Relaxed point defects in Fe4GaAl3 (Pmmm)

Each is one defect in a periodic cell, named by the atoms that it adds and removes. Nearby atoms may have rearranged, and its site needn't be the most stable one. Unless it was free, the lattice is the bulk crystal's, which may come from another functional.

One Fe vacancy (Al24Fe31Ga8, net moment 2.7 μB), relaxed in r2SCAN:
63
Lattice="0 -7.3993 -7.4031 0 -7.3993 7.4031 -7.4643 7.3993 0" pbc="T T T"
Al -1.801 -7.399 -5.585
Al -5.663 0 -5.585
Fe -3.72 -5.557 -5.55
Fe -3.745 -1.843 -5.55
Al -1.868 -9.242 -3.706
Fe 0 -7.399 -3.71
Al -1.868 -5.557 -3.706
Fe -3.732 -3.7 -3.702
Fe 0 -3.7 -3.702
Al -5.597 -1.842 -3.706
Fe -3.732 0 -3.702
Al -5.597 1.842 -3.706
Fe 0 -12.916 -1.865
Fe 0 -9.25 -1.864
Fe -3.745 -5.557 -1.853
Fe 0 -5.548 -1.864
Fe 0 -1.883 -1.865
Fe -3.72 -1.843 -1.853
Al -1.872 -11.091 -1.839
Al -1.873 -7.399 -1.836
Al -5.593 -3.692 -1.839
Al -1.872 -3.708 -1.839
Al -5.591 0 -1.836
Al -5.593 3.692 -1.839
Ga -1.818 -12.942 0
Fe 0 -11.082 0
Ga -1.879 -9.242 0
Fe -3.788 -7.399 0
Fe 0 -7.399 0
Ga -1.879 -5.557 0
Ga -5.646 -5.543 0
Fe -3.732 -3.7 0
Fe 0 -3.717 0
Ga -1.818 -1.856 0
Ga -5.585 -1.842 0
Fe -3.677 0 0
Ga -5.585 1.842 0
Fe -3.732 3.7 0
Ga -5.646 5.543 0
Al -1.872 -11.091 1.839
Al -1.873 -7.399 1.836
Al -5.593 -3.692 1.839
Al -1.872 -3.708 1.839
Al -5.591 0 1.836
Al -5.593 3.692 1.839
Fe 0 -12.916 1.865
Fe 0 -9.25 1.864
Fe -3.745 -5.557 1.853
Fe 0 -5.548 1.864
Fe 0 -1.883 1.865
Fe -3.72 -1.843 1.853
Al -1.868 -9.242 3.706
Fe 0 -7.399 3.71
Al -1.868 -5.557 3.706
Fe -3.732 -3.7 3.702
Fe 0 -3.7 3.702
Al -5.597 -1.842 3.706
Fe -3.732 0 3.702
Al -5.597 1.842 3.706
Fe -3.72 -5.557 5.55
Fe -3.745 -1.843 5.55
Al -1.801 -7.399 5.585
Al -5.663 0 5.585

One Ga vacancy (Al24Fe32Ga7), relaxed in r2SCAN:
63
Lattice="0 -7.3993 -7.4031 0 -7.3993 7.4031 -7.4643 7.3993 0" pbc="T T T"
Fe -3.733 -5.549 -5.542
Fe -0.029 -5.549 -5.548
Fe -7.455 -1.84 -5.542
Fe -3.741 -1.839 -5.543
Al -5.598 -5.549 -3.681
Al -1.866 -5.549 -3.702
Fe -7.456 -3.693 -3.693
Fe -3.74 -3.694 -3.693
Al -5.598 -1.85 -3.702
Al -1.866 -1.85 -3.702
Fe -7.456 -0.006 -3.71
Fe -3.74 -0.006 -3.71
Fe -3.704 -5.549 -1.855
Fe -7.455 -1.86 -1.861
Fe -3.741 -1.86 -1.861
Fe -7.463 1.85 -1.861
Al -1.876 -11.095 -1.843
Al -1.856 -7.403 -1.843
Al -1.856 -3.695 -1.843
Al -5.598 -0.004 -1.843
Al -1.876 -0.004 -1.843
Al -5.598 3.703 -1.843
Al -5.598 -7.269 -1.714
Al -5.598 -3.83 -1.714
Ga -1.852 -12.949 0
Fe -3.734 -11.093 0
Fe -0.029 -11.102 0
Ga -5.598 -9.223 0
Ga -1.866 -9.249 0
Fe -3.704 -7.396 0
Ga -1.88 -5.549 0
Fe -3.704 -3.703 0
Ga -5.598 -1.876 0
Ga -1.866 -1.85 0
Fe -7.463 -0.006 0
Fe -3.734 -0.006 0
Fe -0.029 0.003 0
Ga -5.598 1.85 0
Fe -7.463 3.706 0
Al -5.598 -7.269 1.714
Al -5.598 -3.83 1.714
Al -1.876 -11.095 1.843
Al -1.856 -7.403 1.843
Al -1.856 -3.695 1.843
Al -5.598 -0.004 1.843
Al -1.876 -0.004 1.843
Al -5.598 3.703 1.843
Fe -3.704 -5.549 1.855
Fe -7.455 -1.86 1.861
Fe -3.741 -1.86 1.861
Fe -7.463 1.85 1.861
Al -5.598 -5.549 3.681
Al -1.866 -5.549 3.702
Fe -7.456 -3.693 3.693
Fe -3.74 -3.694 3.693
Al -5.598 -1.85 3.702
Al -1.866 -1.85 3.702
Fe -7.456 -0.006 3.71
Fe -3.74 -0.006 3.71
Fe -3.733 -5.549 5.542
Fe -0.029 -5.549 5.548
Fe -7.455 -1.84 5.542
Fe -3.741 -1.839 5.543

One Al vacancy (Al23Fe32Ga8), relaxed in r2SCAN:
63
Lattice="0 -7.3993 -7.4031 0 -7.3993 7.4031 -7.4643 7.3993 0" pbc="T T T"
Fe -0.006 -7.399 -7.395
Ga -5.598 -1.742 -7.28
Al -5.598 -3.68 -5.556
Fe -3.735 -5.545 -5.545
Fe -0.023 -5.548 -5.548
Al -5.598 -1.708 -3.827
Al -5.598 1.708 -3.827
Fe -3.737 -7.399 -3.693
Fe -0.039 -7.399 -3.691
Al -5.598 -5.546 -3.693
Al -1.878 -5.546 -3.697
Fe -7.457 -3.685 -3.696
Fe -3.74 -3.685 -3.696
Fe -7.457 3.685 -3.696
Fe -7.461 -1.85 -1.861
Fe -3.736 -1.85 -1.861
Al -5.598 0 -1.851
Fe -7.461 1.85 -1.861
Al -1.866 -11.099 -1.836
Al -5.598 -7.399 -1.814
Al -1.875 -7.399 -1.836
Fe -7.452 -5.539 -1.843
Fe -3.744 -5.539 -1.843
Al -5.598 -3.686 -1.849
Al -1.866 -3.7 -1.836
Al -1.857 0 -1.836
Al -5.598 3.686 -1.849
Fe -7.452 5.539 -1.843
Ga -1.865 -9.249 0.001
Fe -3.726 -7.399 0.008
Fe 0 -7.399 -0.001
Ga -1.865 -5.55 0.001
Fe -7.455 -3.704 -0.004
Fe -3.742 -3.704 -0.004
Ga -5.598 -1.856 0
Ga -1.868 -1.85 0.001
Fe -3.733 0 -0.001
Ga -1.868 1.85 0.001
Ga -5.598 1.856 0
Fe -7.455 3.704 -0.004
Fe -3.742 3.704 -0.004
Ga -5.598 -5.657 0.123
Al -1.866 -11.099 1.841
Al -1.872 -7.399 1.845
Al -5.598 -3.719 1.847
Al -1.866 -3.7 1.841
Al -5.598 0 1.842
Al -1.861 0 1.845
Fe -3.709 -9.25 1.855
Fe -3.709 -5.548 1.855
Fe -7.462 -1.855 1.858
Fe -3.735 -1.855 1.858
Fe -0.023 -1.851 1.855
Fe -7.462 1.855 1.858
Al -1.855 -9.252 3.706
Fe -3.693 -7.399 3.712
Al -1.855 -5.546 3.706
Fe -3.74 -3.714 3.707
Al -5.598 -1.853 3.71
Al -1.878 -1.853 3.706
Fe -7.459 0 3.71
Fe -3.736 -5.549 5.542
Fe -3.744 -1.86 5.56
